Relaxed point defects in MoO3 (Pnma)

Each is one defect in a periodic cell, named by the atoms that it adds and removes. Nearby atoms may have rearranged, and its site needn't be the most stable one. Unless it was free, the lattice is the bulk crystal's, which may come from another functional.

One interstitial P atom (Mo32O96P, charge +2, atomic moments summing to 0.9 μB), loosely relaxed in r2SCAN+rVV10:
129
Lattice="0 7.3546 -7.8132 0 -7.3546 -7.8132 -13.7656 0 0" pbc="T T T"
O -5.907 -0.916 -13.734
O -1.243 -0.918 -13.732
O -7.784 0.942 -13.659
O -3.74 0.856 -13.699
O -10.026 -0.922 -13.55
O -12.55 0.924 -13.607
Mo -5.379 0.824 -13.498
Mo -8.375 -0.929 -13.434
Mo -1.45 -0.92 -12.008
Mo -1.452 2.759 -12.012
O -5.646 -2.805 -11.804
O -3.113 -0.927 -11.822
O -3.117 2.757 -11.839
O -0.92 -2.757 -11.708
O -12.862 -0.92 -11.73
O -8.097 -0.914 -11.69
O -0.927 0.919 -11.706
O -5.627 0.963 -11.747
O -12.877 2.757 -11.724
O -8.18 2.759 -11.674
O -10.67 -2.781 -11.603
O -10.672 0.945 -11.604
Mo -12.331 -2.759 -11.426
Mo -12.333 0.92 -11.426
Mo -5.398 -2.669 -10.06
Mo -8.399 -4.596 -9.993
O -3.754 -2.713 -9.891
O -1.236 -4.593 -9.824
O -7.788 -2.77 -9.808
O -5.91 -0.932 -9.773
O -1.238 -0.923 -9.825
O -7.798 0.913 -9.765
O -3.718 0.945 -9.83
O -5.931 2.758 -9.779
O -1.241 2.761 -9.83
O -7.798 4.603 -9.761
O -3.718 4.571 -9.829
O -10.014 -4.596 -9.661
O -12.549 -2.755 -9.702
O -10.016 -0.918 -9.668
O -12.553 0.916 -9.703
Mo -5.362 0.956 -9.734
O -10.049 2.758 -9.665
O -12.553 4.6 -9.703
Mo -5.362 4.559 -9.732
O -6.005 -4.598 -9.605
Mo -8.403 2.758 -9.646
Mo -8.367 -0.916 -9.524
Mo -1.453 -4.595 -8.103
Mo -1.455 -0.921 -8.103
Mo -1.445 2.759 -8.106
Mo -1.455 6.438 -8.103
O -5.636 -6.071 -7.854
O -3.117 -4.595 -7.922
O -5.636 -3.124 -7.854
O -3.119 -0.924 -7.923
O -5.604 0.923 -7.875
O -3.107 2.759 -7.918
O -5.605 4.593 -7.874
O -3.118 6.437 -7.923
O -0.928 -6.433 -7.801
O -12.866 -4.597 -7.823
O -7.77 -4.598 -7.839
P -6.205 -4.597 -7.849
O -0.927 -2.759 -7.796
O -8.114 -0.951 -7.776
O -12.876 -0.923 -7.817
O -0.925 0.919 -7.804
O -12.869 2.757 -7.822
O -8.123 2.756 -7.81
O -0.925 4.598 -7.799
O -12.876 6.436 -7.817
O -8.114 6.469 -7.775
O -10.672 -6.442 -7.698
O -10.672 -2.751 -7.699
O -10.679 0.905 -7.706
O -10.679 4.612 -7.705
Mo -12.331 -6.437 -7.518
Mo -12.33 -2.759 -7.518
Mo -12.338 0.914 -7.519
Mo -12.338 4.6 -7.519
O -5.994 -4.596 -6.1
Mo -5.371 0.957 -6.037
Mo -5.371 4.557 -6.035
O -10.017 -4.596 -5.86
O -1.238 -4.599 -5.921
O -3.741 -2.694 -5.885
O -5.909 -0.924 -5.923
O -1.242 -0.915 -5.919
O -7.804 0.909 -5.876
O -3.726 0.95 -5.946
O -10.057 2.758 -5.875
Mo -8.413 2.758 -5.948
O -5.945 2.757 -5.946
O -1.24 2.755 -5.918
O -7.804 4.608 -5.879
O -3.725 4.564 -5.945
O -12.549 -2.762 -5.793
O -7.785 -2.779 -5.85
O -12.549 0.922 -5.794
O -12.549 4.595 -5.794
Mo -5.38 -2.663 -5.682
O -10.026 -0.914 -5.738
Mo -8.383 -4.596 -5.621
Mo -8.376 -0.909 -5.621
Mo -1.449 -0.916 -4.195
Mo -1.446 2.759 -4.195
O -3.112 -0.909 -4.009
O -5.646 0.965 -3.992
O -3.109 2.756 -4.002
O -5.627 -2.8 -3.933
O -0.927 -2.756 -3.898
O -12.861 -0.92 -3.917
O -8.098 -0.927 -3.877
O -0.919 0.92 -3.89
O -12.873 2.757 -3.91
O -8.202 2.759 -3.946
O -10.672 -2.783 -3.791
O -10.67 0.944 -3.79
Mo -12.332 -2.761 -3.613
Mo -12.331 0.919 -3.612
Mo -5.399 0.829 -2.248
O -3.755 0.873 -2.078
O -5.911 -0.907 -1.959
O -1.238 -0.921 -2.012
O -7.789 0.932 -1.998
O -10.016 -0.922 -1.855
O -12.548 0.916 -1.889
Mo -8.367 -0.922 -1.71

One interstitial P atom (Mo32O96P, charge +4, atomic moments summing to 0.9 μB), loosely relaxed in r2SCAN+rVV10:
129
Lattice="0 7.3546 -7.8132 0 -7.3546 -7.8132 -13.7656 0 0" pbc="T T T"
Mo -5.397 0.871 -13.962
O -1.239 -0.911 -13.767
O -3.744 0.923 -13.794
O -12.571 0.928 -13.65
O -5.93 -0.934 -13.64
O -9.974 -0.835 -13.587
O -7.716 0.936 -13.623
Mo -8.325 -0.931 -13.367
Mo -1.456 -0.926 -12.03
Mo -1.458 2.759 -12.014
O -3.107 -0.923 -11.851
O -5.624 -2.779 -11.759
O -5.639 0.954 -11.787
O -3.108 2.757 -11.839
O -0.917 -2.757 -11.716
O -12.857 -0.911 -11.71
O -0.903 0.915 -11.716
O -12.877 2.759 -11.7
O -10.669 -2.768 -11.576
O -8.135 -0.914 -11.624
O -10.714 0.956 -11.623
O -8.215 2.76 -11.631
Mo -12.325 -2.759 -11.417
Mo -12.358 0.922 -11.357
Mo -5.405 0.943 -10.059
Mo -5.404 4.574 -10.059
Mo -8.105 -4.597 -9.975
Mo -5.382 -2.715 -10.041
O -3.729 -2.775 -9.878
O -3.751 0.961 -9.902
O -3.751 4.556 -9.9
O -1.269 -4.593 -9.806
O -7.745 -2.764 -9.756
O -5.92 -0.904 -9.762
O -1.25 -0.923 -9.81
O -6 2.758 -9.759
O -1.213 2.761 -9.826
O -6.046 -4.597 -9.736
O -12.554 -2.775 -9.683
O -7.821 0.924 -9.738
O -7.821 4.593 -9.735
O -9.986 -0.969 -9.555
O -12.516 0.906 -9.631
O -10.03 2.759 -9.645
O -12.517 4.611 -9.633
O -9.867 -4.597 -9.476
Mo -8.325 -0.907 -9.456
Mo -8.378 2.758 -9.547
Mo -1.497 -4.595 -8.095
Mo -1.535 -0.861 -8.1
Mo -1.471 2.759 -8.107
Mo -1.534 6.378 -8.1
O -3.187 -0.88 -7.971
O -3.123 2.758 -7.968
O -3.186 6.396 -7.971
O -5.624 -6.444 -7.872
O -3.148 -4.596 -7.922
O -5.625 -2.751 -7.874
O -5.653 0.934 -7.868
O -5.654 4.581 -7.87
O -0.86 -6.463 -7.796
O -13.015 -4.597 -7.813
P -9.92 -4.597 -7.757
O -8.358 -4.597 -7.763
O -0.858 -2.729 -7.792
O -12.709 -0.959 -7.817
O -0.91 0.912 -7.806
O -12.825 2.759 -7.791
O -0.91 4.606 -7.801
O -12.715 6.475 -7.818
O -10.742 -5.94 -7.743
O -10.742 -3.252 -7.743
O -8.055 -0.946 -7.726
O -8.145 2.757 -7.747
O -8.055 6.464 -7.726
O -10.619 0.97 -7.631
O -10.62 4.55 -7.63
Mo -12.557 -6.447 -7.535
Mo -12.556 -2.745 -7.535
Mo -12.273 0.956 -7.493
Mo -12.274 4.562 -7.493
Mo -5.397 -2.712 -6.15
Mo -5.409 0.942 -6.147
Mo -5.409 4.574 -6.149
O -9.844 -4.596 -6.02
O -3.743 -2.762 -5.984
O -1.238 -0.922 -5.954
O -3.754 0.956 -5.996
O -1.228 2.756 -5.95
O -3.753 4.559 -5.998
O -6.044 -4.597 -5.89
O -1.247 -4.599 -5.937
Mo -8.392 2.758 -5.897
O -12.57 -2.767 -5.837
O -7.715 -2.775 -5.812
O -9.973 -1.005 -5.774
O -5.929 -0.907 -5.828
O -12.547 0.898 -5.784
O -7.826 0.909 -5.819
O -10.037 2.759 -5.758
O -5.999 2.758 -5.837
O -12.547 4.621 -5.784
O -7.826 4.606 -5.822
Mo -8.324 -0.909 -5.554
Mo -8.085 -4.596 -5.526
Mo -1.456 -0.909 -4.217
Mo -1.456 2.759 -4.226
O -5.637 -2.794 -3.974
O -3.107 -0.913 -4.039
O -3.107 2.757 -4.048
O -0.904 -2.751 -3.907
O -12.857 -0.926 -3.898
O -5.626 0.94 -3.945
O -0.917 0.921 -3.899
O -12.851 2.758 -3.92
O -8.199 2.758 -3.88
O -10.714 -2.791 -3.81
O -8.135 -0.928 -3.81
O -10.669 0.931 -3.762
Mo -12.325 0.92 -3.603
Mo -12.358 -2.758 -3.545
Mo -5.381 0.877 -2.227
O -3.728 0.936 -2.066
O -1.25 -0.92 -1.998
O -5.92 -0.934 -1.949
O -12.553 0.938 -1.869
O -7.745 0.924 -1.946
O -9.987 -0.869 -1.741
Mo -8.326 -0.932 -1.643

One interstitial P atom (Mo32O96P, charge +5), loosely relaxed in HSE06:
129
Lattice="0 7.3546 -7.8132 0 -7.3546 -7.8132 -13.7656 0 0" pbc="T T T"
Mo -5.443 0.869 -13.98
O -1.215 -0.909 -13.773
O -3.814 0.918 -13.812
O -12.562 0.932 -13.664
O -5.972 -0.943 -13.649
O -9.922 -0.819 -13.566
O -7.743 0.93 -13.618
Mo -8.302 -0.911 -13.325
Mo -1.412 -0.928 -12.059
Mo -1.42 2.758 -12.04
O -3.041 -0.928 -11.869
O -3.049 2.759 -11.852
O -5.66 0.953 -11.787
O -5.652 -2.779 -11.749
O -0.892 -2.757 -11.737
O -12.864 -0.91 -11.692
O -0.882 0.914 -11.735
O -12.89 2.757 -11.677
O -8.213 2.761 -11.652
O -10.721 -2.773 -11.575
O -8.144 -0.932 -11.625
O -10.771 0.955 -11.603
Mo -12.357 -2.76 -11.393
Mo -12.395 0.92 -11.327
Mo -5.421 -2.713 -10.052
Mo -5.428 0.943 -10.083
Mo -5.428 4.573 -10.083
Mo -8.112 -4.596 -9.956
O -3.792 -2.772 -9.895
O -3.8 0.954 -9.924
O -3.8 4.563 -9.926
O -1.256 -4.593 -9.802
O -5.96 -0.899 -9.775
O -1.235 -0.926 -9.807
O -7.84 0.946 -9.765
O -6.015 2.758 -9.771
O -1.2 2.761 -9.824
O -7.839 4.571 -9.759
O -6.084 -4.597 -9.732
O -12.546 -2.775 -9.686
O -7.769 -2.768 -9.735
O -12.517 0.903 -9.623
O -9.957 2.759 -9.645
O -12.518 4.613 -9.626
O -9.85 -4.596 -9.473
O -9.931 -0.967 -9.536
Mo -8.33 2.758 -9.52
Mo -8.297 -0.907 -9.413
Mo -1.452 -4.595 -8.114
Mo -1.494 -0.862 -8.119
Mo -1.431 2.759 -8.128
Mo -1.494 6.379 -8.12
O -3.126 -0.882 -7.987
O -3.063 2.756 -7.983
O -3.125 6.401 -7.986
O -5.656 -6.455 -7.868
O -3.084 -4.598 -7.93
O -5.652 -2.739 -7.869
O -5.665 0.937 -7.863
O -5.663 4.579 -7.864
O -0.819 -6.462 -7.805
O -13.011 -4.596 -7.798
P -9.924 -4.596 -7.757
O -8.367 -4.598 -7.761
O -0.819 -2.728 -7.8
O -12.693 -0.977 -7.799
O -0.883 0.908 -7.821
O -12.824 2.76 -7.77
O -0.886 4.609 -7.817
O -12.7 6.494 -7.8
O -10.746 -5.924 -7.742
O -10.746 -3.269 -7.741
O -8.05 -0.898 -7.72
O -8.123 2.756 -7.738
O -8.049 6.42 -7.719
O -10.662 0.972 -7.615
O -10.663 4.55 -7.616
Mo -12.554 -6.443 -7.519
Mo -12.553 -2.748 -7.519
Mo -12.3 0.955 -7.475
Mo -12.301 4.565 -7.475
Mo -5.443 -2.709 -6.167
Mo -5.422 0.942 -6.164
Mo -5.422 4.573 -6.164
O -9.827 -4.595 -6.02
O -3.814 -2.759 -5.996
O -1.214 -0.923 -5.96
O -3.792 0.95 -6.017
O -1.216 2.755 -5.955
O -3.793 4.566 -6.015
O -6.092 -4.597 -5.905
O -1.228 -4.599 -5.937
O -12.562 -2.772 -5.851
Mo -8.341 2.758 -5.881
O -7.742 -2.768 -5.812
O -9.921 -1.017 -5.754
O -5.971 -0.897 -5.838
O -12.545 0.895 -5.79
O -7.849 0.955 -5.796
O -6.006 2.759 -5.847
O -12.545 4.625 -5.789
O -7.851 4.561 -5.801
O -9.964 2.759 -5.747
Mo -8.103 -4.596 -5.521
Mo -8.301 -0.928 -5.512
Mo -1.414 2.758 -4.254
Mo -1.411 -0.91 -4.246
O -3.041 -0.916 -4.056
O -3.044 2.759 -4.063
O -5.662 -2.792 -3.973
O -0.88 -2.752 -3.925
O -12.863 -0.927 -3.88
O -5.649 0.942 -3.937
O -0.894 0.919 -3.92
O -12.864 2.758 -3.908
O -10.771 -2.795 -3.792
O -8.144 -0.911 -3.812
O -10.719 0.936 -3.763
O -8.186 2.761 -3.845
Mo -12.356 0.922 -3.58
Mo -12.395 -2.759 -3.516
Mo -5.42 0.874 -2.239
O -3.792 0.932 -2.078
O -5.961 -0.939 -1.964
O -1.235 -0.918 -1.995
O -12.544 0.938 -1.873
O -7.77 0.93 -1.926
O -9.931 -0.871 -1.722
Mo -8.297 -0.93 -1.599

One interstitial P atom (Mo32O96P, charge +4, atomic moments summing to 0.9 μB), loosely relaxed in HSE06:
129
Lattice="0 7.3546 -7.8132 0 -7.3546 -7.8132 -13.7656 0 0" pbc="T T T"
Mo -5.443 0.875 -13.984
O -1.216 -0.908 -13.77
O -3.811 0.928 -13.806
O -5.952 -0.929 -13.655
O -12.565 0.932 -13.663
O -9.917 -0.839 -13.573
O -7.721 0.945 -13.609
Mo -8.292 -0.934 -13.334
Mo -1.415 -0.928 -12.056
Mo -1.422 2.758 -12.036
O -3.044 -0.926 -11.866
O -5.646 -2.778 -11.754
O -5.653 0.955 -11.785
O -3.05 2.759 -11.848
O -0.898 -2.757 -11.736
O -12.867 -0.91 -11.692
O -0.885 0.914 -11.731
O -12.891 2.757 -11.677
O -10.721 -2.77 -11.566
O -8.135 -0.911 -11.62
O -10.773 0.954 -11.606
O -8.219 2.761 -11.642
Mo -12.356 -2.76 -11.394
Mo -12.393 0.919 -11.329
Mo -5.423 -2.714 -10.058
Mo -5.44 0.943 -10.081
Mo -5.44 4.573 -10.081
Mo -8.107 -4.596 -9.962
O -3.791 -2.78 -9.891
O -3.809 0.959 -9.911
O -3.809 4.557 -9.913
O -1.253 -4.593 -9.803
O -7.75 -2.77 -9.754
O -5.942 -0.904 -9.777
O -1.235 -0.926 -9.806
O -6.018 2.758 -9.772
O -1.201 2.762 -9.821
O -6.076 -4.597 -9.745
O -12.553 -2.776 -9.687
O -7.819 0.924 -9.736
O -7.818 4.592 -9.731
O -12.519 0.903 -9.624
O -9.969 2.759 -9.638
O -12.52 4.613 -9.626
O -9.851 -4.596 -9.459
O -9.937 -0.961 -9.547
Mo -8.339 2.758 -9.504
Mo -8.298 -0.906 -9.433
Mo -1.448 -4.595 -8.113
Mo -1.492 -0.865 -8.117
Mo -1.432 2.759 -8.124
Mo -1.492 6.383 -8.117
O -3.123 -0.886 -7.982
O -3.062 2.756 -7.977
O -3.123 6.405 -7.982
O -5.646 -6.443 -7.872
O -3.079 -4.599 -7.928
O -5.643 -2.752 -7.873
O -5.67 0.934 -7.87
O -5.668 4.582 -7.872
O -0.818 -6.461 -7.803
O -13.01 -4.596 -7.797
P -9.908 -4.597 -7.753
O -8.356 -4.598 -7.758
O -0.818 -2.73 -7.799
O -12.699 -0.977 -7.799
O -0.887 0.908 -7.819
O -12.825 2.76 -7.769
O -0.89 4.61 -7.815
O -12.705 6.495 -7.801
O -10.751 -5.923 -7.74
O -10.751 -3.27 -7.74
O -8.05 -0.951 -7.735
O -8.148 2.756 -7.747
O -8.05 6.472 -7.734
O -10.665 0.962 -7.619
O -10.667 4.559 -7.62
Mo -12.543 -6.442 -7.519
Mo -12.542 -2.749 -7.519
Mo -12.299 0.953 -7.475
Mo -12.3 4.567 -7.475
Mo -5.443 -2.715 -6.171
Mo -5.453 0.943 -6.17
Mo -5.453 4.573 -6.171
O -9.826 -4.596 -6.027
O -3.811 -2.769 -5.99
O -1.216 -0.923 -5.957
O -3.82 0.955 -6.01
O -1.216 2.755 -5.953
O -3.82 4.561 -6.007
O -6.079 -4.597 -5.897
O -1.227 -4.599 -5.934
Mo -8.385 2.759 -5.866
O -6.022 2.759 -5.853
O -12.564 -2.772 -5.85
O -7.721 -2.783 -5.8
O -9.917 -0.998 -5.761
O -5.951 -0.91 -5.842
O -12.545 0.893 -5.788
O -7.816 0.891 -5.817
O -12.546 4.627 -5.787
O -7.816 4.626 -5.821
O -10.009 2.76 -5.748
Mo -8.093 -4.596 -5.51
Mo -8.291 -0.905 -5.52
Mo -1.418 2.758 -4.251
Mo -1.415 -0.91 -4.243
O -3.043 -0.918 -4.054
O -3.047 2.759 -4.063
O -5.655 -2.794 -3.971
O -0.883 -2.752 -3.922
O -12.866 -0.928 -3.881
O -5.643 0.941 -3.941
O -0.9 0.919 -3.919
O -12.864 2.758 -3.909
O -10.773 -2.793 -3.796
O -8.136 -0.932 -3.806
O -10.72 0.933 -3.754
O -8.205 2.76 -3.843
Mo -12.354 0.922 -3.582
Mo -12.393 -2.758 -3.518
Mo -5.423 0.875 -2.245
O -3.791 0.94 -2.075
O -5.942 -0.934 -1.966
O -1.235 -0.918 -1.994
O -12.552 0.938 -1.874
O -7.75 0.931 -1.946
O -9.937 -0.878 -1.734
Mo -8.298 -0.932 -1.619

One interstitial P atom (Mo32O96P, charge +3), loosely relaxed in HSE06:
129
Lattice="0 7.3546 -7.8132 0 -7.3546 -7.8132 -13.7656 0 0" pbc="T T T"
Mo -5.477 0.933 -14
O -3.837 0.94 -13.805
O -5.989 -0.904 -13.684
O -7.78 0.933 -13.669
P -13.09 -0.903 -13.639
O -9.938 -0.906 -13.555
O -0.879 -0.903 -13.629
O -12.524 0.554 -13.621
Mo -8.295 -0.904 -13.36
Mo -1.455 2.776 -12.002
O -12.892 -0.909 -11.88
O -3.091 -0.906 -11.855
O -5.663 -2.744 -11.789
O -5.661 0.937 -11.791
O -3.078 2.775 -11.843
O -0.93 -2.728 -11.693
O -8.108 -0.906 -11.663
O -0.931 0.919 -11.686
O -12.817 2.751 -11.686
O -8.097 2.775 -11.66
O -10.695 -2.803 -11.568
O -10.684 0.989 -11.568
Mo -1.497 -0.904 -11.539
Mo -12.315 -2.83 -11.388
Mo -12.304 1.017 -11.399
Mo -5.478 -2.741 -10.091
Mo -5.479 0.933 -10.092
Mo -5.476 4.615 -10.092
O -3.835 -2.708 -9.898
O -3.836 0.9 -9.896
O -3.835 4.636 -9.91
O -5.978 -4.58 -9.777
O -1.212 -4.565 -9.787
O -7.773 -2.743 -9.761
O -6 -0.903 -9.785
O -1.305 -0.907 -9.763
O -7.774 0.935 -9.767
O -5.98 2.773 -9.778
O -1.205 2.766 -9.787
O -7.781 4.612 -9.759
O -12.543 -2.701 -9.669
O -9.929 -0.907 -9.654
O -12.537 0.881 -9.673
O -9.927 2.762 -9.651
O -12.516 4.643 -9.706
O -9.927 -4.572 -9.649
Mo -8.286 -4.579 -9.453
Mo -8.288 -0.904 -9.454
Mo -8.285 2.772 -9.454
Mo -1.479 -4.593 -8.088
Mo -1.477 2.787 -8.089
Mo -1.484 6.449 -8.09
Mo -12.295 -6.315 -7.977
O -3.105 -4.601 -7.962
O -3.102 2.787 -7.968
Mo -12.284 4.509 -7.962
O -5.661 -6.424 -7.887
O -5.662 -2.738 -7.885
O -5.666 0.932 -7.884
O -5.658 4.617 -7.888
O -0.922 -6.431 -7.82
O -10.677 -6.335 -7.782
O -8.105 -4.581 -7.754
O -0.953 -2.712 -7.797
O -8.106 -0.901 -7.755
O -3.105 -0.9 -7.816
Mo -1.483 -0.902 -7.804
O -0.947 0.905 -7.806
O -8.104 2.77 -7.754
O -10.666 4.53 -7.78
O -0.919 4.623 -7.814
O -3.094 6.447 -7.846
O -8.098 6.454 -7.753
O -12.828 -4.579 -7.735
O -10.65 -2.717 -7.686
O -12.823 -0.91 -7.701
O -10.639 0.902 -7.699
O -12.807 2.769 -7.742
Mo -12.27 -2.707 -7.574
Mo -12.259 0.896 -7.607
O -12.898 6.456 -7.561
Mo -5.483 -2.746 -6.185
Mo -5.483 0.939 -6.184
Mo -5.477 4.614 -6.187
O -3.841 -2.751 -5.988
O -3.841 0.943 -5.991
O -3.838 4.603 -5.989
O -5.994 -4.582 -5.879
O -1.224 -4.579 -5.895
O -7.778 -2.743 -5.858
O -5.989 -0.904 -5.872
O -1.209 -0.899 -5.882
O -7.778 0.936 -5.852
O -5.995 2.776 -5.879
O -1.224 2.763 -5.9
O -7.781 4.615 -5.863
O -12.493 -2.739 -5.772
O -12.488 0.929 -5.787
O -12.525 4.992 -5.82
O -9.933 -4.587 -5.731
O -9.922 -0.905 -5.74
O -9.933 2.78 -5.735
Mo -8.291 -4.584 -5.545
Mo -8.281 -0.904 -5.542
Mo -8.291 2.778 -5.546
Mo -1.456 2.77 -4.192
Mo -1.466 -0.905 -4.105
O -5.669 -2.745 -3.978
O -3.089 -0.909 -4.029
O -5.665 0.938 -3.978
O -3.079 2.772 -4.031
Mo -12.255 -2.708 -3.891
O -0.924 -2.726 -3.889
O -12.798 -0.901 -3.873
Mo -12.26 0.9 -3.929
O -0.927 0.918 -3.885
O -12.833 2.793 -3.887
O -10.635 -2.714 -3.819
O -8.103 -0.905 -3.842
O -10.641 0.911 -3.827
O -8.1 2.778 -3.847
Mo -5.476 0.933 -2.279
O -3.834 0.908 -2.093
O -5.997 -0.903 -1.972
O -1.286 -0.908 -1.994
O -7.78 0.937 -1.952
O -12.519 0.908 -1.898
O -9.935 -0.902 -1.814
Mo -8.29 -0.902 -1.637

One interstitial P atom (Mo32O96P, charge +2, atomic moments summing to 0.9 μB), loosely relaxed in HSE06:
129
Lattice="0 7.3546 -7.8132 0 -7.3546 -7.8132 -13.7656 0 0" pbc="T T T"
O -5.918 -0.91 -13.752
O -1.228 -0.918 -13.732
O -3.784 0.85 -13.707
O -7.776 0.943 -13.656
O -12.552 0.925 -13.599
O -9.978 -0.926 -13.534
Mo -5.406 0.826 -13.512
Mo -8.347 -0.929 -13.401
Mo -1.411 -0.921 -12.031
Mo -1.413 2.758 -12.034
O -5.667 -2.809 -11.811
O -3.052 -0.932 -11.836
O -5.628 0.958 -11.775
O -3.056 2.759 -11.849
O -0.899 -2.757 -11.724
O -12.872 -0.919 -11.709
O -8.092 -0.905 -11.69
O -0.907 0.918 -11.72
O -12.887 2.757 -11.703
O -8.168 2.76 -11.672
O -10.726 -2.782 -11.588
O -10.724 0.944 -11.585
Mo -12.364 -2.758 -11.396
Mo -12.363 0.921 -11.397
Mo -5.443 -2.675 -10.091
Mo -8.381 -4.597 -9.975
O -3.819 -2.718 -9.912
O -1.228 -4.592 -9.825
O -7.789 -2.765 -9.808
O -5.927 -0.938 -9.792
O -1.225 -0.925 -9.825
O -7.795 0.92 -9.768
Mo -5.39 0.958 -9.752
O -3.767 0.955 -9.839
O -5.918 2.758 -9.79
O -1.225 2.762 -9.828
O -7.795 4.595 -9.762
O -3.766 4.56 -9.84
O -9.978 -4.598 -9.652
O -12.555 -2.753 -9.695
O -12.559 0.916 -9.697
O -9.996 2.757 -9.653
O -12.558 4.601 -9.697
Mo -5.39 4.557 -9.75
O -6.022 -4.597 -9.615
O -9.967 -0.916 -9.646
Mo -8.37 2.757 -9.591
Mo -8.339 -0.917 -9.498
Mo -1.416 -4.596 -8.125
Mo -1.416 -0.922 -8.125
Mo -1.405 2.759 -8.127
Mo -1.416 6.439 -8.125
O -5.636 -6.049 -7.861
P -6.212 -4.597 -7.853
O -3.057 -4.599 -7.935
O -5.636 -3.145 -7.861
O -3.057 -0.921 -7.935
O -5.618 0.915 -7.892
O -3.045 2.756 -7.93
O -5.616 4.599 -7.892
O -3.056 6.44 -7.936
O -0.905 -6.433 -7.817
O -12.876 -4.596 -7.802
O -7.758 -4.597 -7.847
O -0.908 -2.759 -7.81
O -8.104 -0.955 -7.788
O -12.886 -0.922 -7.795
O -0.902 0.919 -7.819
O -12.877 2.759 -7.801
O -8.125 2.756 -7.817
O -0.903 4.598 -7.813
O -12.885 6.437 -7.795
O -8.103 6.473 -7.786
O -10.726 -6.443 -7.682
O -10.726 -2.748 -7.681
O -10.733 0.901 -7.693
O -10.732 4.614 -7.69
Mo -12.362 -6.434 -7.488
Mo -12.362 -2.758 -7.488
Mo -12.37 0.915 -7.49
Mo -12.369 4.602 -7.49
O -6.003 -4.597 -6.11
Mo -5.422 0.959 -6.074
Mo -5.422 4.557 -6.072
O -3.797 0.958 -5.969
O -5.964 2.757 -5.983
O -3.797 4.56 -5.968
O -1.223 -4.601 -5.92
O -3.784 -2.69 -5.893
O -5.918 -0.93 -5.94
O -1.228 -0.912 -5.918
O -7.798 0.887 -5.882
O -10.033 2.758 -5.866
Mo -8.412 2.758 -5.906
O -1.227 2.754 -5.917
O -7.798 4.629 -5.885
O -9.958 -4.595 -5.84
O -12.552 -2.762 -5.786
O -7.776 -2.78 -5.848
O -12.553 0.923 -5.789
O -12.553 4.594 -5.788
Mo -5.406 -2.665 -5.699
O -9.977 -0.912 -5.72
Mo -8.345 -4.596 -5.586
Mo -8.347 -0.91 -5.587
Mo -1.411 -0.917 -4.218
Mo -1.412 2.758 -4.217
O -5.63 -2.796 -3.961
O -3.051 -0.911 -4.021
O -5.665 0.969 -3.998
O -3.052 2.76 -4.018
O -0.905 -2.756 -3.913
O -12.872 -0.919 -3.896
O -8.092 -0.936 -3.876
O -0.901 0.919 -3.904
O -12.885 2.757 -3.888
O -8.214 2.758 -3.912
O -10.725 -2.784 -3.773
O -10.725 0.942 -3.773
Mo -12.363 -2.76 -3.584
Mo -12.364 0.92 -3.582
Mo -5.443 0.836 -2.277
O -3.818 0.88 -2.098
O -5.927 -0.901 -1.977
O -1.225 -0.922 -2.012
O -7.788 0.926 -1.998
O -12.555 0.916 -1.882
O -9.966 -0.92 -1.831
Mo -8.338 -0.921 -1.683
